Relaxed structures from a DFT study of Co(acac)2 adsorbed on α-cristobalite SiO2(101) with 4.9 single silanols per nm²

They can include metastable forms and reference structures, such as a clean host or a free molecule. Learned potentials proposed many of the starting structures, and made any amorphous part.

A slab (C10CoH30O68Si32, net moment 3 μB), relaxed in r2SCAN+rVV10 with the first 40 atoms held:
141
Lattice="12.8567 0 0 -2.0524 12.6918 0 0 0 32" pbc="T T F"
H 7.08 2.814 5
H 3.353 5.987 5
H -0.375 9.16 5
H 8.755 12.333 5
H 1.73 0.184 5.474
H 10.859 3.357 5.474
H 7.132 6.53 5.474
H 3.405 9.703 5.474
O 5.86 1.102 6.332
O 2.133 4.275 6.332
O 11.262 7.448 6.332
O 7.535 10.621 6.332
Si 6.589 2.542 6.355
Si 2.862 5.715 6.355
Si -0.866 8.888 6.355
Si 8.264 12.061 6.355
Si 2.254 0.294 6.843
O 9.267 0.518 6.773
Si 11.383 3.467 6.843
O 5.539 3.691 6.773
Si 7.656 6.64 6.843
O 1.812 6.864 6.773
Si 3.929 9.813 6.843
O 10.941 10.037 6.773
O 0 2.816 6.898
O 9.129 5.989 6.898
O 5.402 9.162 6.898
O 1.675 12.335 6.898
Si 5.232 0.017 7.345
O 2.383 1.84 7.29
Si 1.505 3.19 7.345
O 11.512 5.013 7.29
Si 10.634 6.363 7.345
O 7.785 8.186 7.29
Si 6.907 9.536 7.345
O 4.058 11.358 7.29
O 7.806 2.577 7.414
O 4.078 5.75 7.414
O 0.351 8.923 7.414
O 9.48 12.096 7.414
Si 10.775 11.24 7.844
Si 9.105 1.718 7.852
O 10.407 2.675 7.863
Si 5.376 4.892 7.857
O 6.681 5.844 7.865
Si 1.649 8.068 7.856
O 2.956 9.017 7.864
O -0.773 12.187 7.866
O 5.289 0.641 8.83
O 1.547 3.826 8.827
O 10.638 6.982 8.838
O 6.964 10.15 8.829
O 8.92 1.137 9.347
O 10.526 10.672 9.332
O 5.163 4.345 9.365
O 1.435 7.544 9.37
O 0.093 2.128 10.2
O 1.808 11.636 10.228
Si 4.638 0.365 10.275
Si 0.88 3.542 10.262
O 9.193 5.336 10.297
Si 9.991 6.745 10.297
O 5.499 8.501 10.274
Si 6.303 9.91 10.273
O 3.601 1.562 10.593
O -0.143 4.738 10.614
O 5.294 11.134 10.556
O 8.998 7.961 10.662
Si 11.067 10.861 10.84
Si 9.399 1.342 10.881
Si 5.638 4.516 10.906
Si 1.921 7.709 10.908
O -0.324 10.2 10.957
O 10.878 0.735 11.113
O 7.108 3.888 11.105
O 3.399 7.096 11.082
O -1.641 12.419 11.246
Si 12.426 1.101 11.346
O 9.501 2.907 11.261
O 5.734 6.068 11.349
Si 1.181 10.646 11.345
O 5.782 0.372 11.417
O 2.029 3.523 11.402
Si 8.646 4.272 11.396
O 11.173 6.726 11.406
Si 4.937 7.471 11.398
O 2.008 9.254 11.398
O 7.452 9.923 11.407
O 8.362 0.553 11.835
Si 3.359 2.667 11.75
O 4.605 3.694 11.85
Si -0.362 5.864 11.756
O 0.897 6.873 11.84
Si 8.79 9.101 11.802
O 10.063 10.097 11.843
Si 5.069 12.202 11.752
O 1.244 11.488 12.733
O -0.212 1.806 12.804
O 8.759 4.886 12.893
O 5.179 8.103 12.878
H 5.013 9.047 13.023
O 4.904 11.334 13.101
H 3.264 0.943 13.153
H 0.689 1.764 13.152
O 3.074 1.895 13.159
H -0.472 4.194 13.236
O -0.63 5.145 13.194
H 9.629 5.154 13.206
H -0.7 8.88 13.215
O 8.662 8.47 13.286
H 7.833 8.026 13.491
H 1.016 11.029 13.57
H 5.859 1.8 13.811
H 4.364 11.701 13.84
H -0.913 7.519 14.323
C -0.671 8.578 14.267
H 7.371 1.273 14.538
C 6.377 1.67 14.765
C 0.674 8.877 14.844
H -1.436 9.162 14.779
H 1.239 6.846 14.872
H 4.547 6.872 14.966
O 0.926 10.134 15.033
C 1.569 7.846 15.115
O 3.427 12.208 15.105
H 6.482 2.64 15.243
H 3.21 5.854 15.541
C 5.628 0.693 15.614
C 2.877 7.987 15.613
C 3.756 6.779 15.715
O 3.412 9.086 15.984
Co 2.489 10.754 15.969
H 4.233 6.757 16.695
C 5.14 1.069 16.863
H 5.315 2.091 17.167
O 2.113 11.708 17.58
C 4.454 0.243 17.77
C 4.003 0.807 19.084
H 2.917 0.721 19.154
H 4.293 1.847 19.214
H 4.422 0.207 19.893

A slab (C10CoH30O68Si32, net moment 3 μB), relaxed in r2SCAN+rVV10 with the first 40 atoms held:
141
Lattice="12.8567 0 0 -2.0524 12.6918 0 0 0 32" pbc="T T F"
H 7.08 2.814 5
H 3.353 5.987 5
H -0.375 9.16 5
H 8.755 12.333 5
H 1.73 0.184 5.474
H 10.859 3.357 5.474
H 7.132 6.53 5.474
H 3.405 9.703 5.474
O 5.86 1.102 6.332
O 2.133 4.275 6.332
O 11.262 7.448 6.332
O 7.535 10.621 6.332
Si 6.589 2.542 6.355
Si 2.862 5.715 6.355
Si -0.866 8.888 6.355
Si 8.264 12.061 6.355
Si 2.254 0.294 6.843
O 9.267 0.518 6.773
Si 11.383 3.467 6.843
O 5.539 3.691 6.773
Si 7.656 6.64 6.843
O 1.812 6.864 6.773
Si 3.929 9.813 6.843
O 10.941 10.037 6.773
O 0 2.816 6.898
O 9.129 5.989 6.898
O 5.402 9.162 6.898
O 1.675 12.335 6.898
Si 5.232 0.017 7.345
O 2.383 1.84 7.29
Si 1.505 3.19 7.345
O 11.512 5.013 7.29
Si 10.634 6.363 7.345
O 7.785 8.186 7.29
Si 6.907 9.536 7.345
O 4.058 11.358 7.29
O 7.806 2.577 7.414
O 4.078 5.75 7.414
O 0.351 8.923 7.414
O 9.48 12.096 7.414
Si 5.373 4.891 7.846
Si 1.654 8.066 7.849
Si 9.103 1.72 7.853
O 10.41 2.67 7.865
O 6.68 5.843 7.865
O 2.952 9.024 7.864
Si 10.78 11.241 7.853
O -0.772 12.192 7.864
O 5.241 0.65 8.832
O 1.575 3.809 8.823
O 10.645 6.975 8.848
O 6.938 10.177 8.821
O 5.127 4.311 9.328
O 1.483 7.484 9.347
O 8.89 1.16 9.354
O 10.593 10.691 9.361
O 5.499 8.478 10.219
Si 4.608 0.412 10.294
O 0.104 2.148 10.254
Si 0.905 3.557 10.258
O 9.248 5.278 10.269
Si 10.022 6.697 10.317
Si 6.281 9.896 10.261
O 1.782 11.679 10.292
O -0.125 4.772 10.522
O 5.258 11.092 10.617
O 3.592 1.609 10.663
O 9.014 7.897 10.716
Si 5.685 4.491 10.835
Si 9.4 1.327 10.881
O 7.143 3.82 10.939
Si 1.975 7.684 10.875
Si 11.081 10.874 10.894
O 10.877 0.699 11.043
O 3.445 7.071 11.129
O -0.306 10.247 11.114
O 5.837 6.053 11.221
O 9.519 2.874 11.335
O 2.074 9.245 11.272
O -1.67 12.426 11.34
O 5.792 0.412 11.397
Si 12.402 1.115 11.376
O 2.049 3.583 11.395
Si 8.643 4.241 11.366
O 11.196 6.672 11.439
Si 5.002 7.426 11.353
O 7.444 9.892 11.378
Si 1.236 10.621 11.392
Si -0.302 5.838 11.721
O 8.382 0.513 11.843
Si 3.388 2.759 11.796
O 4.662 3.748 11.838
O 0.927 6.89 11.818
Si 8.772 9.073 11.805
O 10.048 10.069 11.839
Si 5.046 12.224 11.756
O 8.605 4.925 12.818
O 5.23 8.096 12.826
O -0.25 1.763 12.856
O 1.38 11.243 12.889
H -0.369 2.719 12.964
O -0.388 4.932 13.067
H 6.127 8.029 13.182
O 4.718 11.513 13.185
H 2.255 11.557 13.152
O 3.226 2.133 13.28
O 8.424 8.513 13.281
H 5.022 10.605 13.293
H 2.388 1.697 13.462
H 9.316 4.871 13.483
H -0.145 5.352 13.912
H 9.125 8.341 13.934
H 2.29 6.63 14.167
H 2.459 8.401 14.232
H -1.244 11.147 14.226
H 9.974 2.351 14.353
H 9.931 10.574 14.411
H 8.327 2.931 14.515
H 0.558 9.712 14.561
C 2.051 7.528 14.737
C -0.065 8.863 14.804
C 10.939 10.529 14.817
C 0.573 7.629 14.934
C -1.437 9.114 14.906
O 10.125 4.855 15.043
C 9.227 2.676 15.081
O 10.513 8.219 15.111
O -0.025 6.53 15.247
Co 10.965 6.449 15.726
H 2.533 7.428 15.714
H 9.001 1.859 15.762
C 9.724 3.892 15.798
H 10.91 10.937 15.833
C 9.723 3.929 17.194
O 10.625 6.1 17.569
H 9.351 3.051 17.703
C 10.137 5.002 17.997
C 10.02 4.897 19.489
H 9.601 3.946 19.809
H 11.007 5.03 19.935
H 9.394 5.713 19.855

A slab (C10CoH30O68Si32, net moment 3 μB), relaxed in r2SCAN+rVV10 with the first 40 atoms held:
141
Lattice="12.8567 0 0 -2.0524 12.6918 0 0 0 32" pbc="T T F"
H 7.08 2.814 5
H 3.353 5.987 5
H -0.375 9.16 5
H 8.755 12.333 5
H 1.73 0.184 5.474
H 10.859 3.357 5.474
H 7.132 6.53 5.474
H 3.405 9.703 5.474
O 5.86 1.102 6.332
O 2.133 4.275 6.332
O 11.262 7.448 6.332
O 7.535 10.621 6.332
Si 6.589 2.542 6.355
Si 2.862 5.715 6.355
Si -0.866 8.888 6.355
Si 8.264 12.061 6.355
Si 2.254 0.294 6.843
O 9.267 0.518 6.773
Si 11.383 3.467 6.843
O 5.539 3.691 6.773
Si 7.656 6.64 6.843
O 1.812 6.864 6.773
Si 3.929 9.813 6.843
O 10.941 10.037 6.773
O 0 2.816 6.898
O 9.129 5.989 6.898
O 5.402 9.162 6.898
O 1.675 12.335 6.898
Si 5.232 0.017 7.345
O 2.383 1.84 7.29
Si 1.505 3.19 7.345
O 11.512 5.013 7.29
Si 10.634 6.363 7.345
O 7.785 8.186 7.29
Si 6.907 9.536 7.345
O 4.058 11.358 7.29
O 7.806 2.577 7.414
O 4.078 5.75 7.414
O 0.351 8.923 7.414
O 9.48 12.096 7.414
Si 5.375 4.889 7.847
Si 9.106 1.719 7.852
O 10.408 2.676 7.864
O 6.678 5.845 7.866
Si 1.654 8.069 7.852
O 2.955 9.023 7.863
Si 10.777 11.236 7.852
O -0.775 12.19 7.865
O 5.265 0.663 8.817
O 1.519 3.825 8.83
O 10.659 6.995 8.829
O 6.909 10.18 8.824
O 5.155 4.288 9.329
O 10.571 10.65 9.345
O 8.924 1.149 9.351
O 1.493 7.518 9.363
Si 4.625 0.405 10.27
O 0.132 2.143 10.286
Si 0.887 3.573 10.291
O 9.197 5.353 10.27
Si 10.012 6.753 10.282
O 5.549 8.51 10.31
Si 6.294 9.951 10.295
O 1.806 11.67 10.252
O 3.576 1.59 10.598
O -0.144 4.765 10.645
O 9.006 7.965 10.635
O 5.267 11.136 10.666
Si 5.684 4.464 10.845
Si 9.429 1.348 10.878
Si 1.987 7.704 10.894
Si -1.746 10.839 10.861
O 7.156 3.833 11.015
O -0.269 10.213 11.02
O 10.898 0.715 11.088
O 3.456 7.072 11.129
O 5.815 6.027 11.232
O 9.553 2.913 11.27
O 2.094 9.255 11.342
O -1.629 12.398 11.251
O 5.798 0.47 11.371
Si 12.438 1.08 11.385
O 2.07 3.604 11.396
Si 8.677 4.263 11.355
O 11.181 6.744 11.399
Si 5.015 7.423 11.383
O 7.504 10.001 11.367
Si 1.254 10.638 11.372
Si 3.371 2.709 11.749
O 8.395 0.574 11.842
O 4.656 3.694 11.832
Si -0.336 5.914 11.773
O 0.931 6.912 11.825
Si 8.791 9.108 11.765
Si 5.045 12.293 11.791
O 10.107 10.045 11.859
O 5.352 8.058 12.838
O 1.387 11.387 12.806
O -0.275 1.697 12.88
O 8.888 4.849 12.858
H 8.677 5.773 13.031
H 0.623 1.856 13.197
O 3.047 1.989 13.172
O 8.491 8.411 13.209
O 4.703 11.693 13.239
H 3.367 1.084 13.278
O -0.465 5.287 13.265
H 11.639 4.707 13.421
H 7.544 8.381 13.408
H -0.263 8.999 13.469
H 1.798 10.91 13.548
H 4.965 7.659 13.641
H 5.244 11.016 13.683
H 3.767 5.143 13.786
H 2.136 4.805 14.402
H 7.358 11.969 14.411
C -0.044 9.098 14.538
C 3.085 5.285 14.63
H 0.83 6.657 14.707
C 1.376 8.696 14.801
H -0.217 10.133 14.826
H 8.277 10.511 14.754
C 2.929 6.747 14.891
C 1.664 7.326 14.86
O 2.242 9.644 14.893
O 4.026 7.396 15.106
H -0.735 8.435 15.059
O 5.69 10.052 15.062
C 7.677 11.3 15.215
H 3.553 4.801 15.49
Co 4.008 9.264 15.601
C 6.473 10.69 15.861
H 8.29 11.856 15.92
C 6.26 10.829 17.233
O 4.185 9.684 17.454
H 7.006 11.377 17.791
C 5.159 10.337 17.952
C 5.075 10.578 19.43
H 4.156 11.124 19.651
H 5.928 11.133 19.812
H 5.005 9.617 19.944

A slab (C10CoH30O68Si32, net moment 3 μB), relaxed in r2SCAN+rVV10 with the first 40 atoms held:
141
Lattice="12.8567 0 0 -2.0524 12.6918 0 0 0 32" pbc="T T F"
H 7.08 2.814 5
H 3.353 5.987 5
H -0.375 9.16 5
H 8.755 12.333 5
H 1.73 0.184 5.474
H 10.859 3.357 5.474
H 7.132 6.53 5.474
H 3.405 9.703 5.474
O 5.86 1.102 6.332
O 2.133 4.275 6.332
O 11.262 7.448 6.332
O 7.535 10.621 6.332
Si 6.589 2.542 6.355
Si 2.862 5.715 6.355
Si -0.866 8.888 6.355
Si 8.264 12.061 6.355
Si 2.254 0.294 6.843
O 9.267 0.518 6.773
Si 11.383 3.467 6.843
O 5.539 3.691 6.773
Si 7.656 6.64 6.843
O 1.812 6.864 6.773
Si 3.929 9.813 6.843
O 10.941 10.037 6.773
O 0 2.816 6.898
O 9.129 5.989 6.898
O 5.402 9.162 6.898
O 1.675 12.335 6.898
Si 5.232 0.017 7.345
O 2.383 1.84 7.29
Si 1.505 3.19 7.345
O 11.512 5.013 7.29
Si 10.634 6.363 7.345
O 7.785 8.186 7.29
Si 6.907 9.536 7.345
O 4.058 11.358 7.29
O 7.806 2.577 7.414
O 4.078 5.75 7.414
O 0.351 8.923 7.414
O 9.48 12.096 7.414
Si 5.374 4.888 7.846
Si 9.105 1.718 7.855
O 10.407 2.674 7.864
O 6.678 5.844 7.866
Si 1.653 8.065 7.85
O 2.953 9.022 7.864
Si 10.783 11.239 7.855
O -0.774 12.197 7.863
O 5.248 0.687 8.806
O 1.537 3.839 8.82
O 10.64 6.986 8.837
O 6.905 10.189 8.821
O 5.15 4.274 9.322
O 1.473 7.486 9.348
O 8.923 1.144 9.357
O 10.629 10.677 9.365
O 0.069 2.182 10.224
O 1.803 11.684 10.238
Si 4.597 0.432 10.251
Si 0.86 3.594 10.256
O 9.194 5.371 10.321
Si 9.998 6.776 10.302
O 5.516 8.531 10.285
Si 6.278 9.962 10.289
O 3.543 1.608 10.595
O -0.156 4.801 10.591
O 9.013 8.007 10.647
O 5.256 11.158 10.654
Si 5.66 4.479 10.842
Si 9.399 1.364 10.891
Si 1.972 7.694 10.876
Si -1.74 10.903 10.896
O 7.123 3.836 11.038
O 10.873 0.751 11.14
O 3.439 7.065 11.114
O 5.797 6.045 11.187
O -0.265 10.306 11.164
O 5.773 0.501 11.349
O 9.522 2.932 11.258
O 2.096 9.257 11.252
O -1.64 12.473 11.265
Si 12.416 1.146 11.367
O 2.014 3.607 11.392
Si 8.635 4.279 11.386
O 11.178 6.773 11.413
Si 4.999 7.438 11.36
O 7.48 10.005 11.368
Si 1.294 10.65 11.383
Si 3.333 2.736 11.738
O 4.61 3.724 11.821
Si -0.349 5.917 11.751
O 0.917 6.92 11.83
Si 8.793 9.15 11.781
Si 5.009 12.309 11.776
O 8.362 0.582 11.857
O 10.077 10.13 11.859
O -0.226 1.851 12.828
O 5.339 8.073 12.808
O 1.56 11.32 12.846
O 8.671 4.877 12.891
H 2.488 11.338 13.138
H 0.685 1.842 13.154
O 2.983 2.03 13.166
H -0.529 4.226 13.201
O -0.571 5.19 13.191
H 9.478 5.291 13.209
O 4.556 11.692 13.194
H 3.258 5.605 13.345
O 8.572 8.517 13.256
H 3.401 1.182 13.353
H 7.677 8.19 13.41
H 4.952 7.685 13.618
H 7.711 11.261 13.628
H 5.125 11.132 13.775
H 1.772 5.308 14.258
C 2.805 5.638 14.341
C 7.725 11.576 14.672
H 7.255 12.564 14.711
C 2.91 7.025 14.889
H 0.819 7.31 14.88
H 0.362 10.566 14.904
H 3.375 4.952 14.97
O 5.794 10.27 15.019
H 8.755 11.664 15.012
O 4.117 7.442 15.097
C 1.763 7.779 15.121
H -0.441 9.122 15.549
C 6.931 10.625 15.51
C 1.719 9.104 15.592
C 0.397 9.801 15.685
Co 4.521 9.13 15.929
O 2.732 9.798 15.942
H 0.32 10.31 16.646
C 7.415 10.202 16.747
H 8.402 10.541 17.025
O 5.555 8.931 17.522
C 6.731 9.4 17.674
H 7.491 7.955 19.03
C 7.395 9.041 18.97
H 8.377 9.496 19.076
H 6.756 9.349 19.799

A slab (C10CoH30O68Si32, net moment 3 μB), relaxed in r2SCAN+rVV10 with the first 40 atoms held:
141
Lattice="12.8567 0 0 -2.0524 12.6918 0 0 0 32" pbc="T T F"
H 7.08 2.814 5
H 3.353 5.987 5
H -0.375 9.16 5
H 8.755 12.333 5
H 1.73 0.184 5.474
H 10.859 3.357 5.474
H 7.132 6.53 5.474
H 3.405 9.703 5.474
O 5.86 1.102 6.332
O 2.133 4.275 6.332
O 11.262 7.448 6.332
O 7.535 10.621 6.332
Si 6.589 2.542 6.355
Si 2.862 5.715 6.355
Si -0.866 8.888 6.355
Si 8.264 12.061 6.355
Si 2.254 0.294 6.843
O 9.267 0.518 6.773
Si 11.383 3.467 6.843
O 5.539 3.691 6.773
Si 7.656 6.64 6.843
O 1.812 6.864 6.773
Si 3.929 9.813 6.843
O 10.941 10.037 6.773
O 0 2.816 6.898
O 9.129 5.989 6.898
O 5.402 9.162 6.898
O 1.675 12.335 6.898
Si 5.232 0.017 7.345
O 2.383 1.84 7.29
Si 1.505 3.19 7.345
O 11.512 5.013 7.29
Si 10.634 6.363 7.345
O 7.785 8.186 7.29
Si 6.907 9.536 7.345
O 4.058 11.358 7.29
O 7.806 2.577 7.414
O 4.078 5.75 7.414
O 0.351 8.923 7.414
O 9.48 12.096 7.414
Si 5.378 4.891 7.85
Si 10.774 11.239 7.847
Si 9.106 1.718 7.853
O 10.408 2.675 7.864
O 6.68 5.847 7.864
Si 1.651 8.069 7.857
O 2.956 9.018 7.863
O -0.774 12.187 7.867
O 5.285 0.648 8.827
O 1.526 3.805 8.837
O 10.667 6.995 8.827
O 6.919 10.172 8.828
O 5.189 4.3 9.34
O 10.51 10.672 9.335
O 8.925 1.145 9.352
O 1.459 7.539 9.373
O 0.089 2.1 10.244
O 9.223 5.293 10.217
O 5.513 8.478 10.248
O 1.774 11.632 10.174
Si 4.619 0.356 10.264
Si 0.874 3.519 10.281
Si 9.999 6.715 10.262
Si 6.276 9.908 10.283
O 3.588 1.555 10.603
O -0.142 4.724 10.64
O 8.968 7.903 10.612
O 5.25 11.093 10.656
Si 11.049 10.819 10.849
Si 9.401 1.33 10.89
Si 5.665 4.496 10.874
Si 1.93 7.716 10.915
O -0.332 10.183 10.941
O 10.871 0.705 11.128
O 7.143 3.892 11.118
O 3.405 7.104 11.131
O 9.526 2.894 11.286
O 5.766 6.056 11.262
Si 1.172 10.639 11.314
O -1.661 12.37 11.298
O 5.752 0.344 11.413
Si 12.418 1.066 11.383
O 2.026 3.502 11.414
Si 8.689 4.27 11.362
O 11.155 6.72 11.393
Si 4.959 7.45 11.378
O 2.02 9.267 11.381
O 7.458 9.914 11.388
O 8.343 0.565 11.834
Si 3.37 2.668 11.765
O 4.625 3.693 11.816
Si -0.372 5.874 11.757
O 0.887 6.882 11.831
Si 8.76 9.035 11.755
O 10.045 10.017 11.831
Si 5.047 12.219 11.812
O 1.283 11.406 12.742
O -0.226 1.747 12.85
O 8.892 4.982 12.82
H 0.893 12.287 12.812
O 5.138 8.102 12.851
H 0.657 1.671 13.235
O 3.079 1.938 13.177
H 9.794 4.951 13.168
O -0.702 5.187 13.2
H 6.029 8.299 13.166
O 8.452 8.317 13.183
H 8.664 7.379 13.252
O 4.957 11.586 13.291
H 6.559 2.226 13.357
H -0.337 4.31 13.36
H 4.302 10.909 13.503
H 3.817 1.553 13.722
H 3.154 7.686 13.979
H 5.568 3.332 14.287
C 6.352 2.574 14.371
H 10.784 11.237 14.407
H 1.583 6.978 14.464
O 4.868 0.77 14.709
C 2.355 7.699 14.719
H 7.245 3.036 14.785
H -0.183 8.4 14.779
C 1.816 9.089 14.863
C 0.428 9.279 14.932
H 10.675 9.537 14.898
O 2.699 10.015 14.942
C 11.107 10.503 15.15
C 5.862 1.434 15.205
C -0.25 10.479 15.191
O 0.3 11.596 15.482
Co 2.202 11.782 15.479
H 2.81 7.412 15.672
H 10.724 10.84 16.115
C 6.462 1.166 16.43
H 7.292 1.799 16.71
O 3.077 12.039 17.177
C 6.067 0.182 17.356
C 6.783 0.08 18.67
H 5.194 11.786 18.743
H 7.544 0.846 18.794
H 6.055 0.15 19.48
